Relaxed structures from a DFT study of interstitial H near the interface of amorphous HfO2 on monolayer MoS2

They can include metastable forms and reference structures, such as a clean host or a free molecule. Learned potentials proposed many of the starting structures, and made any amorphous part.

A periodic cell (H9Hf46Mo16O96S32, charge +1), relaxed in r2SCAN+rVV10:
199
Lattice="12.6898 0 0 0 10.9897 0 0 0 19.6023" pbc="T T T"
S 1.347 1.381 1.525
S 4.495 1.388 1.529
S 7.667 1.384 1.492
S 10.871 1.391 1.523
S 6.08 4.125 1.51
S 9.284 4.113 1.505
S 12.461 4.115 1.513
S 1.354 6.872 1.506
S 4.486 6.893 1.544
S 7.67 6.875 1.486
S 10.868 6.86 1.469
S 2.94 9.639 1.516
S 6.084 9.637 1.532
S 12.472 9.633 1.475
S 9.277 9.65 1.497
S 2.92 4.122 1.552
Mo 9.267 5.962 3.033
Mo 7.68 8.705 3.045
Mo 10.879 8.701 3.014
Mo 2.92 0.467 3.093
Mo 6.093 0.473 3.078
Mo 9.26 0.478 3.052
Mo 12.448 0.452 3.067
Mo 1.338 3.205 3.1
Mo 4.513 3.213 3.093
Mo 7.682 3.217 3.05
Mo 10.867 3.222 3.079
Mo 2.924 5.96 3.093
Mo 6.097 5.964 3.062
Mo 12.451 5.959 3.053
Mo 1.35 8.705 3.054
Mo 4.512 8.717 3.091
S 1.313 1.359 4.634
S 7.68 1.395 4.621
S 10.835 1.371 4.623
S 6.115 4.139 4.622
S 9.264 4.146 4.612
S 12.441 4.151 4.635
S 1.336 6.88 4.629
S 4.525 6.877 4.639
S 7.693 6.882 4.6
S 10.845 6.879 4.576
S 2.917 9.617 4.641
S 6.115 9.624 4.639
S 9.286 9.598 4.555
S 12.449 9.594 4.587
S 4.512 1.38 4.65
S 2.935 4.13 4.662
H 9.006 10.079 6.666
H 11.309 7.401 6.921
H 8.992 3.374 7.107
O 2.443 1.979 7.176
O 12.061 2.539 7.296
O 11.897 10.631 7.269
O 9.14 10.759 7.338
H 6.306 5.411 7.373
O 12.159 7.482 7.375
Hf 10.72 1.161 7.506
O 6.688 6.293 7.522
O 3.626 6.607 7.635
O 1.595 4.738 7.652
O 5.345 3.857 7.766
O 4.303 9.789 7.797
O 8.934 2.805 7.896
O 1.898 9.773 7.972
O 5.179 1.077 8.24
Hf 3.108 0.507 8.306
Hf 1.036 2.811 8.291
Hf 3.627 4.719 8.261
O 11.097 4.914 8.343
Hf 12.655 9.273 8.426
O 7.572 8.934 8.468
Hf 6.602 2.56 8.624
Hf 0.122 5.828 8.551
Hf 3.241 8.227 8.615
Hf 5.989 10.173 8.811
O 1.295 7.493 9.068
O 7.502 0.648 9.23
Hf 7.202 6.981 9.243
O 1.025 1.101 9.297
O 10.454 0.718 9.416
O 9.142 6.422 9.365
O 10.706 8.845 9.414
Hf 9.092 10.047 9.389
O 2.993 3.143 9.499
O 7.493 4.437 9.519
O 5.303 8.06 9.54
Hf 9.623 4.383 9.563
O 0.746 4.207 10.057
O 3.694 5.495 10.187
O 3.165 0.169 10.306
O 12.144 6.512 10.399
O 0.451 9.661 10.38
O 5.99 2.534 10.498
O 11.153 3.205 10.564
O 3.044 8.294 10.732
O 5.804 10.526 10.748
O 8.43 8.52 10.842
Hf 10.197 7.354 10.921
O 8.581 2.684 10.954
O 6.446 6.158 11.1
Hf 1.144 0.478 11.181
Hf 0.869 7.859 11.193
Hf 10.321 1.57 11.292
Hf 2.576 4.025 11.262
Hf 4.588 7.008 11.262
O 8.877 10.929 11.303
Hf 7.095 1.022 11.407
O 10.195 5.332 11.366
Hf 6.962 4.138 11.515
Hf 12.118 4.703 11.676
O 1.395 5.614 11.943
Hf 4.048 10.247 11.863
O 1.746 2.279 12.083
O 11.646 8.218 12.119
O 12.031 0.745 12.176
O 4.899 3.949 12.33
H 4.886 2.97 12.359
O 5.178 8.608 12.49
O 2.116 10.294 12.517
Hf 8.262 9.284 12.757
O 4.649 0.778 12.911
O 6.938 2.416 12.999
O 8.233 4.679 13.037
O 9.277 7.392 12.992
O 1.561 7.927 13.037
O 3.801 6.446 13.088
O 7.129 10.855 13.179
O 9.821 1.718 13.272
O 12.305 3.604 13.37
O 9.958 9.836 13.503
O 2.714 4.091 13.603
O 12.176 6.167 13.675
Hf 1.758 6.103 13.989
Hf 11.177 0.374 14.129
Hf 1.325 2.615 14.142
Hf 11.047 7.96 14.065
O 6.018 5.912 14.166
Hf 8.56 3.026 14.291
Hf 5.013 7.724 14.325
Hf 5.931 0.912 14.448
Hf 8.056 6.288 14.397
O 7.162 8.3 14.371
Hf 1.607 9.482 14.393
Hf 4.581 4.516 14.485
O 12.256 9.611 14.525
O 1.733 0.566 14.672
O 3.561 9.094 14.829
O 4.776 2.519 15.101
O 9.996 6.187 15.146
Hf 11.565 4.803 15.212
O 12.449 1.772 15.338
O 0.935 4.592 15.338
O 1.314 7.559 15.379
O 7.521 1.804 15.53
O 10.199 3.279 15.473
O 7.818 4.535 15.514
O 3.421 5.915 15.463
O 5.696 10.328 15.643
O 10.178 0.553 15.797
O 9.923 8.724 15.864
O 2.269 2.629 16.094
O 5.247 7.812 16.35
O 11.979 6.546 16.459
O 7.843 6.942 16.463
O 5.26 4.534 16.566
Hf 7.079 8.906 16.576
O 1.642 9.694 16.638
Hf 1.282 0.738 16.715
Hf 3.899 9.533 16.837
Hf 11.23 2.096 17.041
Hf 4.23 2.472 17.084
Hf 10.157 7.133 17.117
O 8.072 10.549 17.127
O 11.835 4.091 17.181
O 3.343 0.55 17.285
Hf 1.228 4.004 17.305
Hf 7.198 5.083 17.324
Hf 0.812 7.753 17.256
Hf 10.252 10.204 17.346
O 12.071 0.137 17.394
Hf 7.744 1.565 17.51
Hf 3.795 6.024 17.456
O 1.632 5.949 17.85
O 3.064 7.942 17.798
O 5.796 1.583 17.899
O 11.586 8.497 17.928
O 0.559 2.221 18.009
O 3.254 4.019 18.04
O 7.814 3.449 18.139
O 5.655 9.455 18.121
O 9.743 1.281 18.186
O 9.152 5.67 18.217
O 8.916 8.53 18.227
O 5.667 6.1 18.5
H 5.846 10.317 18.521
H 9.529 4.897 18.654
H 5.841 6.874 19.05
H 8.775 8.393 19.17

A periodic cell (H9Hf46Mo16O96S32, charge -1), relaxed in r2SCAN+rVV10:
199
Lattice="12.6898 0 0 0 10.9897 0 0 0 19.6023" pbc="T T T"
S 1.391 1.409 1.54
S 4.536 1.416 1.549
S 7.703 1.411 1.508
S 10.91 1.416 1.529
S 9.319 4.138 1.511
S 12.504 4.142 1.522
S 6.119 4.154 1.525
S 1.398 6.898 1.518
S 7.706 6.904 1.496
S 10.909 6.887 1.474
S 2.984 9.668 1.532
S 9.316 9.68 1.506
S 12.513 9.662 1.485
S 2.964 4.153 1.565
S 4.529 6.921 1.56
S 6.124 9.669 1.553
Mo 9.307 5.99 3.037
Mo 10.919 8.728 3.023
Mo 2.96 0.496 3.112
Mo 6.132 0.503 3.099
Mo 9.302 0.506 3.064
Mo 12.488 0.482 3.08
Mo 1.379 3.234 3.113
Mo 4.553 3.242 3.11
Mo 7.721 3.245 3.064
Mo 10.905 3.248 3.085
Mo 2.966 5.989 3.109
Mo 6.137 5.993 3.077
Mo 12.49 5.985 3.061
Mo 1.39 8.732 3.065
Mo 4.553 8.744 3.109
Mo 7.723 8.734 3.059
S 7.724 1.424 4.637
S 10.876 1.404 4.632
S 6.156 4.168 4.639
S 9.307 4.175 4.62
S 12.478 4.177 4.645
S 1.371 6.908 4.643
S 7.739 6.91 4.612
S 10.883 6.904 4.581
S 9.333 9.626 4.569
S 12.489 9.621 4.599
S 1.352 1.39 4.656
S 4.55 1.411 4.671
S 2.972 4.159 4.677
S 4.567 6.904 4.658
S 2.954 9.642 4.657
S 6.159 9.651 4.657
H 9.071 10.096 6.697
H 9.002 3.44 7.146
H 11.136 7.441 7.069
O 2.478 2.069 7.228
O 11.841 10.679 7.232
O 12.027 2.584 7.32
O 9.105 10.807 7.347
H 6.264 5.444 7.362
O 12.052 7.527 7.358
O 6.721 6.296 7.473
Hf 10.682 1.211 7.567
O 1.56 4.782 7.602
O 3.595 6.612 7.607
O 5.295 3.897 7.752
O 4.27 9.825 7.784
O 8.904 2.827 7.895
O 1.871 9.832 7.947
O 5.164 1.107 8.216
Hf 3.089 0.559 8.344
Hf 1.001 2.871 8.336
Hf 3.564 4.73 8.284
O 10.978 5.002 8.321
Hf 12.623 9.31 8.373
O 7.575 8.937 8.47
Hf 6.581 2.612 8.597
Hf 0.066 5.839 8.558
Hf 3.217 8.245 8.577
Hf 5.983 10.182 8.759
O 1.248 7.552 8.995
O 7.469 0.682 9.212
Hf 7.176 6.967 9.235
O 1 1.129 9.282
O 9.119 6.472 9.409
O 10.682 8.875 9.397
Hf 9.06 10.067 9.425
O 10.435 0.727 9.455
O 7.457 4.504 9.524
O 5.277 8.03 9.472
O 2.925 3.207 9.584
Hf 9.587 4.428 9.615
O 0.518 4.271 9.866
O 3.729 5.526 10.176
O 0.387 9.741 10.312
O 3.156 0.283 10.352
O 5.938 2.612 10.434
O 12.206 6.576 10.447
O 11.084 3.205 10.59
O 3.018 8.303 10.663
O 5.808 10.418 10.68
Hf 10.214 7.382 10.934
O 8.446 8.555 10.864
O 8.516 2.7 10.968
O 6.455 6.243 11.112
Hf 0.885 8.006 11.147
Hf 1.137 0.529 11.177
Hf 10.242 1.592 11.337
Hf 4.579 7.067 11.251
O 8.815 10.959 11.328
Hf 6.966 1.053 11.362
O 10.248 5.372 11.366
Hf 2.976 3.987 11.464
Hf 6.847 4.173 11.546
Hf 12.187 4.688 11.632
O 1.507 5.37 11.96
Hf 4.116 10.409 11.953
H 5.125 1.117 12.08
O 1.806 2.284 12.101
O 11.646 8.293 12.125
O 12.018 0.778 12.186
O 4.904 4.15 12.314
O 2.031 10.181 12.399
O 5.104 8.647 12.506
Hf 8.266 9.321 12.76
O 6.893 2.408 13.024
O 8.2 4.676 13.027
O 9.291 7.41 12.984
O 1.536 7.854 12.998
O 3.777 6.483 13.091
O 6.975 10.802 13.105
O 9.812 1.704 13.321
O 12.288 3.572 13.353
O 9.955 9.861 13.527
O 12.18 6.137 13.624
O 2.778 4.013 13.691
O 4.091 0.118 13.767
Hf 1.792 6.061 13.968
Hf 11.076 7.938 14.048
Hf 11.222 0.36 14.137
Hf 1.298 2.599 14.126
O 6.033 5.944 14.187
Hf 8.501 2.989 14.293
Hf 5.019 7.721 14.327
Hf 1.641 9.451 14.337
Hf 5.8 0.837 14.383
Hf 4.646 4.469 14.425
Hf 8.064 6.284 14.374
O 7.184 8.306 14.366
O 12.274 9.569 14.53
O 1.558 0.52 14.625
O 3.49 8.887 14.962
O 4.802 2.516 15.1
O 10 6.16 15.119
Hf 11.555 4.762 15.168
O 0.93 4.557 15.308
O 1.284 7.521 15.339
O 12.414 1.815 15.361
O 7.489 1.745 15.532
O 10.159 3.275 15.49
O 7.797 4.521 15.501
O 3.441 5.853 15.452
O 5.755 10.278 15.707
O 10.191 0.522 15.805
O 9.918 8.709 15.868
O 2.257 2.566 16.077
O 11.974 6.517 16.422
O 5.285 7.761 16.372
O 7.873 6.919 16.46
O 5.282 4.505 16.592
Hf 7.093 8.886 16.574
O 1.636 9.666 16.642
Hf 1.264 0.703 16.697
Hf 3.912 9.488 16.856
Hf 11.211 2.093 17.043
Hf 4.229 2.443 17.061
Hf 10.162 7.099 17.091
O 11.834 4.081 17.168
Hf 0.82 7.723 17.215
O 8.086 10.513 17.21
O 3.336 0.518 17.268
Hf 1.226 3.97 17.27
Hf 7.193 5.065 17.313
Hf 10.257 10.178 17.346
O 12.069 0.125 17.411
Hf 3.809 5.983 17.424
Hf 7.723 1.537 17.488
O 1.632 5.912 17.822
O 3.071 7.902 17.814
O 5.781 1.572 17.926
O 11.612 8.462 17.911
O 0.558 2.204 18.013
O 3.248 3.979 18.024
O 7.81 3.429 18.133
O 9.732 1.28 18.193
O 9.173 5.643 18.221
O 5.675 9.366 18.171
O 8.969 8.482 18.26
O 5.67 6.098 18.523
H 9.55 4.837 18.592
H 5.883 10.22 18.576
H 5.827 6.968 18.911
H 8.841 8.29 19.193

A periodic cell (H9Hf46Mo16O96S32, charge -1), relaxed in r2SCAN+rVV10:
199
Lattice="12.6898 0 0 0 10.9897 0 0 0 19.6023" pbc="T T T"
S 1.417 1.389 1.524
S 4.56 1.394 1.535
S 7.731 1.386 1.489
S 10.937 1.392 1.51
S 6.143 4.127 1.507
S 9.35 4.114 1.495
S 12.534 4.119 1.511
S 1.428 6.875 1.515
S 4.549 6.896 1.546
S 7.737 6.879 1.48
S 10.94 6.862 1.463
S 3.007 9.643 1.52
S 6.152 9.64 1.53
S 12.543 9.632 1.472
S 9.346 9.653 1.494
S 2.99 4.132 1.569
Mo 9.328 0.481 3.046
Mo 7.749 3.219 3.045
Mo 9.336 5.964 3.024
Mo 7.749 8.709 3.043
Mo 10.948 8.702 3.01
Mo 2.986 0.472 3.096
Mo 6.161 0.476 3.078
Mo 12.512 0.455 3.06
Mo 1.404 3.209 3.106
Mo 4.583 3.217 3.102
Mo 10.933 3.222 3.069
Mo 2.995 5.97 3.108
Mo 6.167 5.968 3.053
Mo 12.519 5.962 3.052
Mo 1.418 8.708 3.059
Mo 4.582 8.722 3.092
S 1.372 1.359 4.632
S 7.751 1.399 4.617
S 10.901 1.375 4.614
S 6.189 4.146 4.622
S 9.333 4.148 4.604
S 12.5 4.151 4.633
S 1.397 6.886 4.639
S 4.61 6.885 4.634
S 7.763 6.882 4.598
S 10.909 6.88 4.57
S 2.986 9.62 4.647
S 6.186 9.628 4.64
S 9.357 9.602 4.551
S 12.513 9.599 4.588
S 4.58 1.382 4.656
S 3.006 4.136 4.676
H 9.033 10.089 6.658
O 2.434 1.897 7.135
H 11.146 7.376 7.064
H 8.982 3.422 7.195
O 3.496 6.719 7.216
O 12.063 2.547 7.281
O 11.895 10.626 7.254
O 9.145 10.773 7.328
O 12.054 7.442 7.383
Hf 10.732 1.161 7.539
O 1.495 4.763 7.531
H 6.317 5.377 7.475
O 6.634 6.292 7.589
O 5.306 3.886 7.727
O 4.27 9.715 7.823
O 8.885 2.812 7.945
Hf 3.558 4.873 8.016
O 1.875 9.704 7.97
O 5.126 1.047 8.242
Hf 1.077 2.82 8.239
Hf 3.066 0.413 8.29
Hf 12.632 9.232 8.417
O 10.995 4.886 8.456
O 7.543 8.935 8.472
Hf 0.037 5.778 8.579
Hf 3.231 8.063 8.607
Hf 6.513 2.592 8.667
Hf 5.942 10.154 8.833
O 1.219 7.489 9.049
O 7.471 0.636 9.211
O 1.032 1.139 9.293
O 2.991 3.323 9.337
Hf 7.156 7.008 9.322
O 10.483 0.678 9.425
O 10.672 8.806 9.393
Hf 9.073 10.029 9.383
O 9.075 6.371 9.452
O 7.36 4.413 9.61
O 5.255 8.041 9.554
Hf 9.499 4.331 9.711
O 3.441 5.992 9.668
O 0.703 4.233 9.986
O 3.134 0.164 10.298
O 0.409 9.684 10.354
O 5.901 2.486 10.545
O 12.14 6.513 10.45
O 11.154 3.185 10.622
O 2.992 8.301 10.814
O 8.418 8.512 10.831
O 5.76 10.549 10.757
O 8.604 2.596 10.89
Hf 10.178 7.318 10.944
Hf 1.144 0.489 11.177
Hf 2.628 4.006 11.175
O 6.48 6.289 11.184
Hf 0.867 7.897 11.19
Hf 10.326 1.543 11.296
Hf 4.495 6.818 11.275
O 8.896 10.89 11.293
Hf 7.128 1.017 11.37
O 10.209 5.309 11.447
O 4.527 4.661 11.461
Hf 6.549 4.178 11.612
Hf 12.148 4.69 11.674
Hf 4.01 10.122 11.811
O 1.775 2.316 12.04
O 1.475 5.565 11.95
O 11.613 8.255 12.122
O 12.054 0.738 12.209
O 5.186 8.538 12.429
O 2.05 10.26 12.5
Hf 8.261 9.279 12.747
O 6.95 2.3 12.967
O 8.076 4.685 13.021
O 9.271 7.386 12.989
O 4.483 0.557 13.062
O 1.478 7.905 13.063
O 7.085 10.809 13.129
O 3.76 6.56 13.24
O 9.812 1.71 13.272
H 5.672 3.97 13.301
O 12.346 3.583 13.37
O 9.948 9.841 13.525
O 12.156 6.146 13.637
O 2.849 4.037 13.659
Hf 1.816 6.091 14.007
Hf 11.175 0.374 14.132
Hf 1.379 2.624 14.134
Hf 11.05 7.953 14.052
Hf 8.506 3.03 14.238
Hf 5.042 7.821 14.315
Hf 5.878 0.89 14.391
O 5.969 6.02 14.417
Hf 8.017 6.274 14.381
O 7.2 8.327 14.384
Hf 1.596 9.475 14.389
O 12.245 9.608 14.557
O 1.736 0.564 14.681
Hf 4.615 4.485 14.682
O 3.538 9.11 14.868
O 9.969 6.176 15.134
O 4.791 2.464 15.235
Hf 11.557 4.793 15.163
O 12.458 1.767 15.341
O 0.936 4.57 15.316
O 10.181 3.283 15.421
O 1.333 7.548 15.391
O 7.516 1.806 15.516
O 7.802 4.525 15.528
O 3.332 5.851 15.62
O 5.726 10.319 15.634
O 10.174 0.555 15.807
O 9.913 8.737 15.877
O 2.272 2.615 16.125
O 11.964 6.562 16.407
O 5.24 7.869 16.387
O 7.855 6.956 16.489
Hf 7.071 8.925 16.575
Hf 1.265 0.733 16.715
O 5.248 4.493 16.716
O 1.621 9.688 16.66
Hf 3.883 9.504 16.869
Hf 11.214 2.107 17.013
Hf 10.141 7.125 17.091
Hf 4.217 2.416 17.177
O 11.816 4.102 17.151
O 8.078 10.554 17.178
Hf 1.211 4.001 17.293
Hf 7.199 5.1 17.335
Hf 0.795 7.744 17.253
Hf 10.247 10.199 17.348
O 12.058 0.141 17.412
O 3.318 0.529 17.353
Hf 7.747 1.581 17.48
Hf 3.751 5.994 17.544
O 1.574 5.937 17.91
O 3.04 7.931 17.855
O 11.589 8.482 17.931
O 5.815 1.547 17.973
O 0.529 2.232 18.009
O 3.204 3.985 18.115
O 5.645 9.521 18.143
O 9.736 1.321 18.184
O 7.799 3.46 18.158
O 9.166 5.668 18.235
O 8.943 8.524 18.255
O 5.685 6.163 18.524
H 5.827 10.42 18.464
H 9.547 4.869 18.619
H 5.858 7.016 18.94
H 8.824 8.34 19.191

A periodic cell (H9Hf46Mo16O96S32, charge -1), relaxed in r2SCAN+rVV10:
199
Lattice="12.6898 0 0 0 10.9897 0 0 0 19.6023" pbc="T T T"
S 1.355 1.45 1.536
S 4.508 1.455 1.542
S 7.679 1.451 1.513
S 10.878 1.46 1.539
S 6.091 4.191 1.53
S 9.29 4.175 1.524
S 12.469 4.181 1.531
S 1.363 6.933 1.522
S 7.677 6.937 1.501
S 10.877 6.922 1.484
S 2.951 9.703 1.523
S 6.096 9.705 1.542
S 9.288 9.723 1.509
S 12.479 9.698 1.485
S 2.932 4.192 1.567
S 4.499 6.957 1.56
Mo 9.276 6.027 3.048
Mo 10.887 8.765 3.026
Mo 2.929 0.533 3.1
Mo 6.105 0.536 3.093
Mo 9.273 0.545 3.074
Mo 12.456 0.518 3.079
Mo 1.349 3.272 3.115
Mo 4.522 3.279 3.11
Mo 7.69 3.282 3.073
Mo 10.876 3.287 3.098
Mo 2.936 6.028 3.11
Mo 6.105 6.03 3.081
Mo 12.459 6.024 3.072
Mo 1.358 8.771 3.062
Mo 4.525 8.784 3.103
Mo 7.691 8.773 3.054
S 1.321 1.424 4.646
S 10.853 1.44 4.647
S 7.689 1.457 4.642
S 6.12 4.206 4.644
S 9.273 4.213 4.632
S 1.344 6.95 4.646
S 10.852 6.945 4.59
S 7.703 6.951 4.617
S 2.926 9.683 4.644
S 9.296 9.662 4.57
S 12.459 9.659 4.6
S 4.521 1.441 4.662
S 2.944 4.196 4.677
S 12.453 4.213 4.657
S 4.534 6.949 4.661
S 6.128 9.687 4.651
H 9.006 10.142 6.688
O 2.521 2.029 7.11
H 11.156 7.327 7.125
H 9.059 3.421 7.162
O 11.9 10.677 7.275
O 12.08 7.447 7.378
O 4.421 9.664 7.441
O 9.153 10.814 7.362
O 12.152 2.534 7.495
H 6.333 5.422 7.459
Hf 10.738 1.22 7.591
O 1.638 4.736 7.629
O 6.724 6.309 7.563
O 3.666 6.665 7.655
O 1.87 9.696 7.731
O 5.342 3.89 7.773
O 8.995 2.81 7.915
Hf 3.138 0.36 7.986
O 5.157 1.081 8.145
Hf 3.636 4.792 8.277
Hf 1.201 2.805 8.391
O 11.027 4.987 8.376
Hf 12.638 9.244 8.358
O 7.478 9.02 8.496
Hf 0.133 5.787 8.596
Hf 3.266 8.311 8.627
Hf 6.573 2.571 8.66
Hf 5.821 10.228 8.872
O 1.29 7.531 9.036
O 7.456 0.684 9.248
O 1.457 1.006 9.302
Hf 7.173 7.1 9.269
O 9.078 6.416 9.432
O 10.659 8.846 9.371
Hf 9.033 10.078 9.398
O 10.464 0.717 9.468
O 3.024 3.226 9.564
O 7.472 4.352 9.554
Hf 9.602 4.398 9.628
O 5.262 8.06 9.602
O 3.73 10.322 9.671
O 0.625 4.241 9.926
O 3.667 5.55 10.178
O 0.432 9.75 10.274
O 5.926 2.527 10.524
O 12.213 6.552 10.459
O 11.133 3.18 10.602
O 2.999 8.176 10.82
O 8.423 8.537 10.835
Hf 10.206 7.362 10.914
O 5.909 10.55 10.887
O 8.564 2.664 11.042
O 6.491 6.216 11.086
Hf 1.158 0.55 11.232
H 3.064 0.885 11.219
Hf 0.878 7.994 11.167
Hf 10.301 1.569 11.349
Hf 4.586 6.941 11.331
O 8.872 10.931 11.318
Hf 2.886 3.993 11.426
O 10.264 5.347 11.379
Hf 7.114 1.078 11.458
Hf 6.818 4.166 11.546
Hf 12.199 4.663 11.656
Hf 3.999 10.193 11.695
O 1.487 5.422 12.001
O 1.526 2.445 12.061
O 11.61 8.294 12.117
O 12.018 0.755 12.247
O 4.849 4.293 12.268
O 1.99 10.132 12.391
O 5.184 8.605 12.487
Hf 8.224 9.306 12.75
O 8.169 4.688 13.035
O 9.251 7.397 12.978
O 4.534 0.48 13.098
O 6.807 2.459 13.054
O 1.442 7.853 13.056
O 3.731 6.549 13.204
O 9.777 1.691 13.328
O 7.202 10.931 13.253
O 12.192 3.607 13.424
O 9.921 9.826 13.53
O 2.765 3.98 13.674
O 12.157 6.163 13.67
Hf 1.762 6.066 14.007
Hf 11.03 7.944 14.042
Hf 1.242 2.623 14.134
Hf 11.143 0.34 14.16
O 5.993 5.981 14.212
Hf 8.5 3.017 14.292
Hf 5.015 7.797 14.331
Hf 5.856 0.865 14.449
Hf 4.612 4.477 14.435
Hf 8.029 6.295 14.386
O 7.175 8.33 14.395
Hf 1.577 9.44 14.359
O 1.653 0.539 14.606
O 12.228 9.575 14.571
O 3.508 9.083 14.87
O 4.771 2.51 15.129
O 9.967 6.19 15.142
Hf 11.52 4.786 15.187
O 0.896 4.548 15.319
O 12.408 1.753 15.366
O 1.34 7.528 15.397
O 10.142 3.275 15.502
O 7.788 4.542 15.513
O 3.366 5.755 15.511
O 7.499 1.805 15.56
O 5.68 10.269 15.675
O 10.147 0.538 15.837
O 9.895 8.728 15.896
O 2.233 2.584 16.098
O 11.962 6.54 16.444
O 5.212 7.787 16.377
O 7.824 6.941 16.483
O 5.269 4.505 16.613
Hf 7.055 8.9 16.596
O 1.608 9.678 16.645
Hf 1.246 0.717 16.69
Hf 3.861 9.503 16.857
Hf 11.194 2.091 17.053
Hf 4.206 2.457 17.082
Hf 10.144 7.124 17.111
O 11.814 4.081 17.177
O 8.043 10.531 17.199
O 3.314 0.527 17.278
Hf 1.206 3.976 17.289
Hf 7.17 5.079 17.326
Hf 0.798 7.728 17.256
O 12.046 0.125 17.422
Hf 10.231 10.188 17.377
Hf 7.719 1.564 17.515
Hf 3.776 5.981 17.452
O 3.03 7.911 17.821
O 5.769 1.566 17.92
O 1.599 5.915 17.864
O 11.581 8.474 17.948
O 0.533 2.204 18.014
O 3.226 3.984 18.059
O 9.719 1.285 18.22
O 7.789 3.45 18.163
O 9.151 5.663 18.228
O 5.623 9.429 18.158
O 8.928 8.505 18.276
O 5.648 6.107 18.528
H 5.821 10.302 18.53
H 9.528 4.863 18.613
H 5.805 6.95 18.972
H 8.798 8.303 19.207
